Relaxed structures from a DFT study of these cases:
- a C vacancy near the interface of SiO2 on the polar faces of 4H-SiC
- a C vacancy with 4 N in place of 4 Si beside it near the interface of SiO2 on the polar faces of 4H-SiC

They can include metastable forms and reference structures, such as a clean host or a free molecule. Learned potentials proposed many of the starting structures, and made any amorphous part.

A periodic cell (C90H8N4O63Si116, charge +2, net moment 2 μB), relaxed in r2SCAN:
281
Lattice="11.0972 0 0 -0.4268 11.089 0 -0.8096 0.6209 25.9901" pbc="T T T"
C 4.054 4.634 0.524
C 3.163 7.628 0.648
C 4.93 1.632 0.66
C 6.151 6.865 0.724
C 8.27 9.03 0.719
C 10.843 0.115 0.783
C 7.956 1.044 0.756
C 1.877 2.383 0.784
C 10.007 3.053 0.812
C 7.028 3.894 0.803
C 0.967 5.304 0.757
C 9.181 6.072 0.842
C 0.178 8.29 0.837
C 5.3 9.815 0.804
C 2.309 10.562 0.78
Si 3.621 2.897 1.238
Si 2.75 5.855 1.187
Si 5.731 5.134 1.307
Si 4.87 8.085 1.349
Si 7.03 10.323 1.279
Si 1.449 0.662 1.393
Si 6.59 2.177 1.357
Si 0.598 3.58 1.405
Si 8.734 4.321 1.41
Si 7.847 7.324 1.369
Si 1.891 8.82 1.362
Si 9.975 9.503 1.393
Si 4.027 11.043 1.367
Si 9.629 1.367 1.513
Si -0.229 6.586 1.465
C 3.614 2.897 3.182
C 5.723 5.117 3.22
C 2.749 5.845 3.162
C 7.029 10.312 3.213
C 1.458 0.668 3.287
C 6.588 2.153 3.256
C 0.613 3.608 3.298
C 8.73 4.359 3.296
C -0.224 6.571 3.329
C 7.869 7.321 3.266
C 4.871 8.074 3.251
C 1.9 8.806 3.268
C 9.993 9.523 3.29
C 4.028 11.036 3.259
C 9.595 1.389 3.361
Si 5.304 3.393 3.844
Si 2.337 4.125 3.837
Si 6.166 0.429 3.856
Si 3.174 1.178 3.854
Si 0.203 1.893 3.948
Si 8.292 2.634 3.907
Si 10.44 4.842 3.924
Si 7.431 5.595 3.88
Si 4.447 6.342 3.852
Si 1.496 7.071 3.882
Si 9.576 7.805 3.911
Si 6.587 8.575 3.856
Si 3.601 9.31 3.879
Si 0.611 10.028 3.903
Si 8.716 10.752 3.919
C 6.159 0.418 5.767
C 3.174 1.169 5.777
C 0.193 1.89 5.844
C 8.283 2.63 5.804
C 5.307 3.387 5.753
C 2.345 4.118 5.768
C 10.438 4.841 5.821
C 7.433 5.595 5.791
C 4.457 6.347 5.783
C 1.499 7.073 5.798
C 9.579 7.807 5.804
C 6.583 8.574 5.773
C 3.604 9.318 5.805
C 0.614 10.032 5.817
C 8.707 10.757 5.817
Si 4.033 11.048 6.341
Si 1.478 0.667 6.438
Si 9.559 1.395 6.42
Si 6.564 2.141 6.36
Si 3.621 2.883 6.373
Si 0.646 3.621 6.417
Si 8.714 4.355 6.411
Si 5.726 5.103 6.405
Si 2.768 5.832 6.419
Si -0.22 6.578 6.4
Si 7.857 7.332 6.388
Si 4.884 8.08 6.403
Si 1.903 8.805 6.421
Si 9.996 9.533 6.423
Si 6.999 10.285 6.423
C 9.525 1.401 8.306
C 6.361 2.052 8.266
C 3.768 2.706 8.3
C 0.697 3.606 8.308
C 8.698 4.32 8.306
C 5.718 5.09 8.336
C 2.782 5.784 8.331
C -0.213 6.585 8.282
C 7.842 7.345 8.27
C 4.865 8.129 8.315
C 1.946 8.835 8.328
C 9.99 9.551 8.314
N 4.07 11.203 8.263
C 1.51 0.673 8.37
C 6.961 10.315 8.353
C 4.888 1.665 8.507
Si 10.056 3.1 8.884
Si 6.934 3.762 8.911
Si 1.054 5.344 8.946
Si 9.139 6.118 8.855
Si 6.149 6.842 8.924
Si 0.189 8.325 8.931
Si 8.262 9.068 8.934
Si -0.679 11.278 8.939
Si 7.778 0.968 8.976
Si 2.014 2.398 8.989
Si 4.043 4.491 8.986
Si 3.192 7.543 8.953
Si 5.261 9.868 8.991
Si 2.397 10.573 8.985
C 10.082 3.111 10.741
C 9.129 6.149 10.701
C 6.993 3.624 10.814
C 6.124 6.769 10.805
C 3.18 7.538 10.848
C 0.169 8.331 10.813
C 8.211 9.127 10.822
C -0.613 11.32 10.816
C 7.777 1.122 10.934
C 2.083 2.54 10.947
C 1.028 5.369 10.851
C 5.102 9.888 10.933
C 2.551 10.521 10.908
C 3.919 4.422 10.95
Si 8.754 4.364 11.131
Si 1.584 0.725 11.435
Si 5.737 4.98 11.426
Si -0.281 6.589 11.43
Si 7.836 7.32 11.423
Si 1.896 8.787 11.447
Si 9.992 9.589 11.425
Si 9.613 1.47 11.504
N 6.93 2.272 11.536
Si 0.611 3.664 11.505
Si 2.726 5.836 11.504
Si 4.867 8.039 11.504
Si 6.91 10.39 11.487
N 3.335 3.155 11.62
N 3.941 10.7 11.581
C 8.74 4.373 12.848
C 6.66 2.211 13.053
C 3.523 2.969 13.15
C 3.997 10.93 13.13
C 1.454 0.686 13.245
C 5.814 5.103 13.256
C -0.302 6.558 13.325
C 7.88 7.294 13.306
C 1.861 8.799 13.301
C 9.999 9.588 13.281
C 7.006 10.3 13.341
C 0.545 3.651 13.427
C 2.763 5.88 13.388
C 4.911 8.052 13.425
C 9.588 1.48 13.459
Si 5.321 3.408 13.743
Si 6.14 0.469 13.774
Si 3.165 1.151 13.767
Si 7.624 5.462 13.82
Si 8.359 2.912 13.886
Si 10.179 4.825 13.893
Si 4.542 6.295 13.936
Si 1.396 7.093 13.936
Si 9.578 7.843 13.868
Si 0.613 10.059 13.887
Si 0.239 1.898 14.016
Si 2.213 4.225 14.042
Si 6.647 8.547 13.996
Si 3.54 9.205 14.026
Si 8.716 10.809 13.95
C 8.686 4.431 15.174
O 5.963 0.655 15.381
O 3.053 1.061 15.415
O 5.379 3.489 15.393
H 1.231 7.173 15.382
O 4.816 6.088 15.538
O 9.537 7.982 15.489
O 0.727 10.252 15.516
O 6.997 8.596 15.614
O 3.33 8.944 15.64
O 8.723 10.561 15.571
O 0.525 1.694 15.652
O 1.981 4.45 15.655
Si 1.656 0.581 16.171
Si 8.497 9.051 16.154
H 8.648 4.458 16.259
Si 5.177 4.759 16.417
Si 6.177 0.804 17
H 10.437 1.736 17.112
Si 2.423 5.091 17.099
O 2.501 6.703 17.05
Si 3.082 8.221 17.105
O 7.443 1.786 17.228
O 3.887 4.448 17.334
O 6.319 5.079 17.503
O 6.014 10.41 17.622
O 4.869 1.494 17.677
O 8.832 9.014 17.701
O 4.54 8.175 17.769
O 1.38 11.509 17.763
O 9.991 1.462 17.923
O 2.048 9.051 18.026
Si 8.592 2.131 18.334
O 1.53 4.58 18.336
O 8.758 3.754 18.45
Si 5.618 9.101 18.523
O 8.988 6.485 18.624
Si 8.441 7.994 18.897
O 6.827 8.098 18.906
Si 1.516 10.314 18.902
Si 4.553 2.212 19.112
Si 5.909 5.001 19.123
O 2.991 2.589 19.277
O 5.484 3.476 19.397
Si 8.729 5.073 19.406
H 4.867 5.956 19.485
O 0.089 10.075 19.613
O 8.125 1.449 19.729
Si 1.887 3.692 19.669
O 4.989 9.621 19.899
O 7.237 5.246 20.009
O 2.571 10.605 20.111
O 4.986 1.161 20.244
O 0.522 2.99 20.183
O 9.092 8.573 20.241
O 9.796 4.865 20.594
Si 4.116 10.755 20.622
Si -0.983 9.709 20.778
O 2.43 4.641 20.894
Si 8.649 1.164 21.235
Si -0.534 3.601 21.269
O 9.24 10.986 21.257
O 9.498 2.475 21.694
O 1.055 6.701 21.767
O -0.21 9.042 22.042
O 7.345 0.926 22.189
Si 1.635 5.242 22.184
O 4.543 10.647 22.182
O 0.378 4.223 22.481
Si 0.198 7.659 22.753
Si 5.623 11.51 23.049
O 9.972 6.822 23.226
O 2.51 5.484 23.53
O 5.199 1.541 23.823
O 8.831 4.482 24.133
O 1.14 7.942 24.051
O 9.756 2.042 24.334
O 4.138 3.702 24.252
O 5.069 5.996 24.335
O 3.934 8.194 24.294
O 6.679 8.241 24.308
O 6.161 10.651 24.301
O 2.607 1.604 24.395
O 2.398 10.135 24.365
O 8.709 10.377 24.355
O -0.006 11.243 24.355
Si 9.597 5.899 24.491
Si 3.672 5.173 24.616
Si 4.078 2.199 24.752
Si 5.315 7.517 24.838
Si 2.437 8.574 24.777
Si 7.312 9.673 24.844
Si 1.493 11.331 24.92
Si 9.625 11.634 24.898
Si 8.793 3.134 25.062
O -0.091 5.672 25.317
O 7.438 2.15 25.35
O 8.564 6.787 25.389
H 0.979 3.016 25.678
H 6.251 4.507 25.698
H -0.65 8.858 25.731
H 4.461 10.443 25.7

A periodic cell (C90H8N4O63Si116), relaxed in r2SCAN:
281
Lattice="11.0972 0 0 -0.4268 11.089 0 -0.8096 0.6209 25.9901" pbc="T T T"
C 4.051 4.631 0.522
C 3.159 7.623 0.648
C 4.928 1.626 0.653
C 6.148 6.86 0.722
C 8.266 9.025 0.716
C 10.838 0.109 0.78
C 7.952 1.039 0.753
C 1.873 2.378 0.779
C 10.004 3.049 0.809
C 7.025 3.891 0.799
C 0.964 5.299 0.759
C 9.177 6.066 0.843
C 0.173 8.284 0.834
C 5.297 9.809 0.798
C 2.305 10.558 0.776
Si 3.617 2.892 1.243
Si 2.747 5.85 1.198
Si 5.728 5.129 1.315
Si 7.026 10.317 1.288
Si 1.445 0.657 1.399
Si 6.588 2.173 1.36
Si 0.595 3.575 1.412
Si 8.729 4.316 1.417
Si 7.843 7.32 1.377
Si 4.867 8.081 1.357
Si 1.885 8.816 1.369
Si 9.972 9.498 1.401
Si 4.025 11.037 1.372
Si 9.623 1.362 1.518
Si -0.233 6.581 1.472
C 6.584 2.149 3.246
C 3.61 2.893 3.171
C 5.719 5.112 3.217
C 2.745 5.84 3.16
C 4.868 8.068 3.245
C 7.026 10.306 3.208
C 4.023 11.031 3.25
C 1.452 0.663 3.28
C 0.608 3.602 3.295
C 8.726 4.354 3.294
C -0.229 6.566 3.328
C 7.864 7.316 3.265
C 1.894 8.801 3.262
C 9.988 9.518 3.288
C 9.59 1.384 3.357
Si 5.299 3.386 3.848
Si 2.333 4.119 3.846
Si 6.161 0.424 3.863
Si 3.17 1.173 3.861
Si 8.285 2.628 3.915
Si 10.435 4.836 3.933
Si 7.426 5.59 3.889
Si 4.443 6.338 3.862
Si 1.491 7.068 3.892
Si 9.571 7.801 3.922
Si 6.581 8.571 3.867
Si 3.597 9.305 3.89
Si 0.608 10.024 3.913
Si 8.712 10.747 3.928
Si 0.198 1.887 3.957
C 6.158 0.411 5.745
C 5.302 3.382 5.74
C 3.166 1.167 5.755
C 0.185 1.885 5.841
C 8.276 2.625 5.801
C 2.34 4.113 5.761
C 10.433 4.835 5.82
C 7.428 5.59 5.79
C 4.452 6.342 5.78
C 1.492 7.068 5.797
C 9.574 7.803 5.805
C 6.578 8.57 5.773
C 3.599 9.308 5.788
C 0.611 10.028 5.816
C 8.704 10.752 5.815
Si 9.551 1.391 6.43
Si 6.55 2.127 6.371
Si 3.619 2.87 6.384
Si 0.644 3.614 6.425
Si 8.707 4.347 6.419
Si 5.718 5.093 6.414
Si 2.763 5.824 6.426
Si -0.225 6.572 6.411
Si 7.85 7.328 6.4
Si 4.874 8.08 6.418
Si 1.906 8.804 6.436
Si 9.995 9.531 6.435
Si 6.99 10.287 6.436
Si 4.029 11.044 6.386
Si 1.481 0.666 6.451
C 6.347 2.061 8.246
C 9.51 1.399 8.308
C 3.774 2.711 8.281
C 0.695 3.601 8.309
C 8.69 4.314 8.304
C 5.712 5.088 8.33
C 2.776 5.776 8.326
C -0.222 6.577 8.285
C 7.838 7.338 8.274
C 4.864 8.119 8.318
C 1.936 8.827 8.331
C 9.991 9.544 8.318
C 4.074 11.242 8.275
C 1.482 0.673 8.368
C 6.978 10.303 8.351
N 4.875 1.644 8.625
Si 10.05 3.095 8.889
Si 6.916 3.752 8.922
Si 1.051 5.337 8.949
Si 9.13 6.108 8.863
Si 6.136 6.837 8.933
Si 0.193 8.319 8.94
Si 8.263 9.065 8.938
Si -0.684 11.278 8.944
Si 7.755 0.961 8.986
Si 2.019 2.383 9.002
Si 4.039 4.481 8.998
Si 3.188 7.542 8.954
Si 5.249 9.893 9.002
Si 2.412 10.591 9
C 10.072 3.107 10.744
C 9.12 6.133 10.707
C 6.986 3.629 10.81
C 6.111 6.756 10.81
C 3.167 7.526 10.841
C 0.165 8.314 10.82
C 8.214 9.112 10.829
C -0.617 11.312 10.825
C 7.785 1.099 10.943
C 1.018 5.361 10.852
C 5.15 9.859 10.939
C 2.493 10.522 10.92
C 2.06 2.525 10.957
C 3.912 4.428 10.955
Si 8.726 4.342 11.128
Si 1.588 0.707 11.429
Si 5.727 4.965 11.409
Si -0.288 6.58 11.422
Si 7.819 7.307 11.415
Si 9.992 9.575 11.417
Si 9.6 1.456 11.488
N 6.863 2.223 11.52
Si 0.612 3.647 11.492
Si 2.729 5.823 11.488
Si 4.84 8.071 11.509
Si 1.914 8.801 11.455
Si 6.902 10.372 11.475
N 3.384 3.08 11.598
C 3.826 10.218 11.724
C 8.732 4.359 12.849
C 6.644 2.193 13.064
C 3.523 2.948 13.176
C 1.475 0.67 13.259
C 5.805 5.091 13.255
C -0.31 6.548 13.324
C 7.874 7.285 13.309
C 1.822 8.797 13.314
C 9.98 9.583 13.284
C 6.973 10.296 13.349
N 4.001 10.97 13.287
C 0.541 3.645 13.43
C 2.758 5.874 13.389
C 4.923 8.045 13.431
C 9.591 1.47 13.457
Si 5.314 3.395 13.738
Si 6.145 0.481 13.8
Si 3.164 1.161 13.802
Si 7.615 5.447 13.813
Si 8.346 2.892 13.881
Si 10.173 4.811 13.884
Si 4.538 6.29 13.925
Si 1.388 7.083 13.935
Si 9.572 7.832 13.86
Si 3.535 9.205 13.894
Si 0.592 10.048 13.895
Si 8.701 10.81 13.941
Si 0.239 1.895 14.006
Si 2.22 4.207 14.029
Si 6.641 8.532 13.996
C 8.684 4.423 15.173
O 5.969 0.657 15.405
O 3.043 1.055 15.446
O 5.38 3.479 15.401
H 1.215 7.16 15.381
O 4.818 6.085 15.537
O 9.536 7.979 15.489
O 0.701 10.249 15.533
O 6.993 8.593 15.623
O 3.346 8.989 15.565
O 8.712 10.564 15.571
O 0.509 1.694 15.658
O 1.984 4.456 15.656
Si 8.496 9.05 16.139
Si 1.631 0.578 16.171
H 8.651 4.461 16.258
Si 5.18 4.757 16.403
Si 6.181 0.826 17.01
O 2.533 6.734 17.026
Si 3.103 8.262 17.018
H 10.415 1.715 17.073
Si 2.437 5.122 17.073
O 7.432 1.824 17.245
O 3.894 4.465 17.341
O 6.319 5.071 17.504
O 4.867 1.505 17.689
O 4.556 8.219 17.709
O 8.827 9.018 17.695
O 6.044 10.447 17.653
O 1.78 0.432 17.771
O 9.991 1.481 17.91
O 2.081 9.077 17.985
Si 8.596 2.147 18.333
O 1.545 4.635 18.332
O 8.766 3.765 18.48
Si 5.617 9.119 18.504
O 8.978 6.496 18.639
Si 8.43 8.008 18.889
O 6.816 8.111 18.91
Si 1.519 10.309 18.878
Si 4.536 2.228 19.114
Si 5.893 5.01 19.112
O 2.973 2.607 19.271
O 5.463 3.491 19.42
Si 8.713 5.088 19.421
H 4.858 5.974 19.471
Si 1.883 3.729 19.65
O 0.097 10.04 19.6
O 8.136 1.453 19.727
O 4.968 9.624 19.88
O 7.216 5.258 20.011
O 2.558 10.604 20.108
O 0.507 3.039 20.157
O 9.075 8.586 20.241
O 4.96 1.174 20.25
O 9.768 4.89 20.625
Si 4.104 10.758 20.613
Si -0.98 9.704 20.769
O 2.433 4.652 20.894
Si 8.659 1.166 21.231
O 9.262 10.996 21.247
Si -0.541 3.622 21.265
O 9.506 2.479 21.688
O 1.05 6.701 21.768
O -0.218 9.034 22.038
O 7.352 0.923 22.18
Si 1.638 5.245 22.187
O 4.549 10.645 22.169
O 0.382 4.224 22.478
Si 0.192 7.655 22.758
Si 5.624 11.511 23.043
O 9.966 6.818 23.227
O 2.511 5.487 23.53
O 5.195 1.545 23.806
O 1.137 7.939 24.049
O 8.836 4.473 24.126
O 4.125 3.697 24.243
O 9.753 2.036 24.329
O 5.064 5.993 24.328
O 3.928 8.187 24.291
O 6.668 8.242 24.302
O 8.703 10.375 24.349
O 6.161 10.65 24.29
O -0.01 11.241 24.35
O 2.608 1.591 24.385
O 2.388 10.127 24.359
Si 9.592 5.894 24.497
Si 3.67 5.169 24.625
Si 4.076 2.195 24.752
Si 5.31 7.513 24.844
Si 2.433 8.569 24.786
Si 7.307 9.671 24.849
Si 1.489 11.325 24.924
Si 9.621 11.629 24.903
Si 8.792 3.129 25.066
O 7.435 2.146 25.343
O -0.094 5.677 25.314
O 8.549 6.774 25.384
H 0.972 3.011 25.674
H 6.251 4.506 25.694
H -0.658 8.852 25.729
H 4.459 10.436 25.695

A periodic cell (C90H8N4O63Si116, charge -1, net moment 1 μB), relaxed in r2SCAN:
281
Lattice="11.0972 0 0 -0.4268 11.089 0 -0.8096 0.6209 25.9901" pbc="T T T"
C 4.05 4.635 0.508
C 4.925 1.631 0.639
C 3.158 7.627 0.635
C 7.95 1.04 0.74
C 0.96 5.301 0.743
C 6.147 6.865 0.705
C 8.264 9.028 0.702
C 10.836 0.112 0.764
C 1.871 2.382 0.76
C 10.001 3.051 0.793
C 7.023 3.893 0.78
C 9.173 6.069 0.826
C 0.171 8.289 0.815
C 5.295 9.813 0.782
C 2.304 10.561 0.758
Si 3.614 2.896 1.229
Si 2.744 5.854 1.184
Si 6.586 2.176 1.346
Si 5.727 5.133 1.3
Si 4.867 8.086 1.344
Si 7.023 10.32 1.277
Si 1.443 0.661 1.382
Si 0.592 3.577 1.397
Si 8.726 4.319 1.402
Si 7.841 7.324 1.363
Si 1.883 8.82 1.353
Si 9.97 9.501 1.387
Si 4.023 11.041 1.358
Si 9.62 1.364 1.505
Si -0.236 6.585 1.453
C 2.742 5.847 3.139
C 6.584 2.153 3.228
C 3.608 2.899 3.151
C 5.719 5.119 3.197
C 7.862 7.323 3.247
C 4.868 8.075 3.228
C 1.893 8.808 3.241
C 7.024 10.311 3.193
C 4.023 11.035 3.232
C 1.45 0.667 3.26
C 9.588 1.388 3.341
C 0.605 3.607 3.275
C 8.723 4.358 3.274
C -0.232 6.573 3.306
C 9.986 9.524 3.27
Si 3.169 1.177 3.843
Si 5.3 3.392 3.83
Si 2.331 4.125 3.827
Si 4.442 6.345 3.846
Si 6.16 0.43 3.852
Si 0.196 1.892 3.941
Si 8.284 2.633 3.903
Si 10.431 4.843 3.914
Si 7.427 5.596 3.873
Si 1.488 7.076 3.873
Si 9.569 7.807 3.907
Si 6.579 8.577 3.857
Si 3.595 9.31 3.877
Si 0.607 10.028 3.897
Si 8.71 10.753 3.918
C 6.158 0.419 5.731
C 3.165 1.171 5.729
C 5.305 3.39 5.715
C 2.337 4.123 5.733
C 0.184 1.891 5.819
C 8.277 2.632 5.785
C 10.428 4.847 5.793
C 7.431 5.599 5.765
C 4.452 6.35 5.757
C 1.488 7.08 5.769
C 9.571 7.812 5.786
C 6.577 8.578 5.76
C 3.598 9.315 5.772
C 0.609 10.031 5.792
C 8.702 10.759 5.802
Si 1.479 0.666 6.428
Si 9.551 1.398 6.423
Si 6.55 2.137 6.36
Si 3.618 2.878 6.354
Si 0.638 3.626 6.399
Si 8.706 4.355 6.408
Si 5.725 5.103 6.391
Si 2.757 5.838 6.4
Si -0.227 6.582 6.394
Si 7.85 7.335 6.389
Si 4.872 8.086 6.409
Si 1.905 8.812 6.423
Si 9.994 9.538 6.425
Si 6.988 10.295 6.432
Si 4.028 11.053 6.374
C 6.347 2.073 8.232
C 3.766 2.731 8.235
C 1.482 0.669 8.329
C 9.512 1.406 8.297
C 0.685 3.616 8.263
C 8.69 4.322 8.287
C 5.725 5.1 8.289
C 2.769 5.799 8.284
C -0.222 6.588 8.261
C 7.839 7.346 8.259
C 4.864 8.125 8.307
C 1.938 8.837 8.316
C 9.992 9.553 8.304
C 6.975 10.312 8.346
C 4.075 11.256 8.261
N 4.87 1.662 8.598
Si 1.999 2.385 8.931
Si 10.052 3.104 8.882
Si 6.916 3.762 8.921
Si 4.046 4.515 8.927
Si 1.051 5.345 8.927
Si 9.134 6.114 8.852
Si 6.139 6.838 8.922
Si 0.196 8.327 8.925
Si 8.264 9.072 8.931
Si -0.676 11.287 8.941
Si 7.756 0.973 8.99
Si 3.186 7.551 8.953
Si 5.244 9.899 8.999
Si 2.416 10.601 8.992
C 10.079 3.117 10.73
C 9.13 6.139 10.692
C 2.04 2.538 10.816
C 6.993 3.633 10.811
C 3.913 4.47 10.812
C 1.02 5.369 10.817
C 6.12 6.741 10.802
C 3.167 7.536 10.846
C 0.173 8.325 10.802
C 8.216 9.115 10.813
C -0.584 11.321 10.818
C 7.791 1.11 10.945
C 2.539 10.516 10.928
C 5.118 9.858 10.951
Si 8.737 4.343 11.124
Si 1.642 0.747 11.45
Si 5.705 4.924 11.426
Si -0.273 6.577 11.41
Si 7.832 7.302 11.41
Si 1.905 8.792 11.447
Si 10.002 9.587 11.408
Si 9.623 1.465 11.49
N 6.875 2.238 11.536
N 3.016 3.464 11.494
Si 0.65 3.648 11.481
Si 2.735 5.787 11.486
Si 4.864 8.023 11.496
Si 6.911 10.381 11.482
N 3.95 10.678 11.6
C 8.771 4.356 12.841
C 6.692 2.2 13.114
C 4.02 10.912 13.16
C 1.511 0.678 13.28
C 5.812 5.054 13.27
C -0.277 6.539 13.309
C 7.893 7.273 13.296
C 1.873 8.776 13.309
C 10.007 9.566 13.264
C 7.023 10.283 13.344
C 0.596 3.62 13.415
C 2.792 5.831 13.382
C 4.922 8.024 13.421
C 9.627 1.46 13.456
Si 6.157 0.464 13.765
Si 7.641 5.428 13.805
Si 9.597 7.816 13.845
Si 3.223 1.118 13.94
C 3.632 2.877 13.88
Si 8.386 2.884 13.873
Si 5.371 3.368 13.934
Si 10.228 4.792 13.87
Si 4.555 6.262 13.924
Si 1.434 7.048 13.919
Si 0.616 10.035 13.878
Si 8.733 10.796 13.933
Si 0.282 1.878 14.007
Si 6.654 8.527 13.975
Si 3.56 9.191 14.014
Si 2.297 4.141 14.072
C 8.747 4.419 15.157
O 5.977 0.634 15.392
H 1.266 7.142 15.366
O 3.055 0.685 15.55
O 4.817 6.11 15.55
O 9.541 7.955 15.476
O 0.583 10.158 15.531
O 5.792 3.617 15.56
O 6.999 8.575 15.611
O 3.342 8.898 15.641
O 8.727 10.542 15.567
O 0.555 1.651 15.665
O 1.864 4.534 15.665
Si 8.504 9.027 16.123
Si 1.585 0.45 16.195
H 8.714 4.456 16.243
Si 5.247 4.837 16.47
Si 6.181 0.802 16.986
H 10.457 1.762 17.094
Si 2.426 5.083 17.068
O 2.517 6.696 17.12
Si 3.098 8.204 17.095
O 7.46 1.758 17.243
O 3.897 4.42 17.277
O 4.888 1.51 17.681
O 6.256 5.289 17.653
O 8.819 8.986 17.688
O 6.009 10.42 17.653
O 4.552 8.165 17.786
O 1.256 11.458 17.809
O 10.024 1.545 17.933
O 2.087 9.046 18.052
Si 8.592 2.137 18.332
O 1.562 4.582 18.35
O 8.679 3.76 18.504
Si 5.608 9.109 18.529
O 8.95 6.476 18.663
Si 8.422 7.996 18.896
Si 1.507 10.284 18.917
O 6.814 8.12 18.956
Si 4.565 2.229 19.1
Si 5.867 5.059 19.235
O 2.999 2.578 19.293
O 5.478 3.504 19.411
Si 8.681 5.075 19.451
O 8.15 1.424 19.727
Si 1.901 3.691 19.661
H 4.807 5.947 19.707
O 0.098 10.002 19.657
O 4.965 9.623 19.909
O 7.214 5.263 20.118
O 2.554 10.626 20.131
O 4.994 1.175 20.24
O 0.531 2.996 20.188
O 9.072 8.564 20.253
O 9.784 4.861 20.611
Si 4.105 10.773 20.615
Si -0.996 9.681 20.799
O 2.438 4.627 20.908
Si 8.66 1.154 21.232
Si -0.531 3.598 21.265
O 9.247 10.973 21.277
O 9.51 2.464 21.692
O 1.047 6.691 21.763
O -0.24 9.023 22.078
O 7.35 0.929 22.185
Si 1.635 5.234 22.183
O 4.534 10.667 22.179
O 0.378 4.217 22.484
Si 0.189 7.636 22.76
Si 5.622 11.521 23.041
O 9.959 6.797 23.213
O 2.504 5.492 23.527
O 5.206 1.56 23.81
O 8.821 4.467 24.112
O 1.135 7.917 24.052
O 4.116 3.702 24.229
O 9.753 2.038 24.318
O 5.062 5.996 24.313
O 3.925 8.19 24.276
O 6.665 8.246 24.286
O 2.374 10.119 24.338
O 8.7 10.378 24.336
O 6.155 10.653 24.286
O -0.013 11.246 24.334
O 2.613 1.587 24.366
Si 9.582 5.882 24.485
Si 3.666 5.173 24.615
Si 4.074 2.2 24.744
Si 5.308 7.517 24.829
Si 2.429 8.565 24.775
Si 7.304 9.674 24.837
Si 1.487 11.324 24.907
Si 9.619 11.631 24.89
Si 8.787 3.126 25.054
O 7.435 2.142 25.329
O -0.103 5.669 25.3
O 8.541 6.771 25.366
H 0.97 3.016 25.656
H 6.249 4.508 25.676
H -0.661 8.86 25.71
H 4.459 10.44 25.679
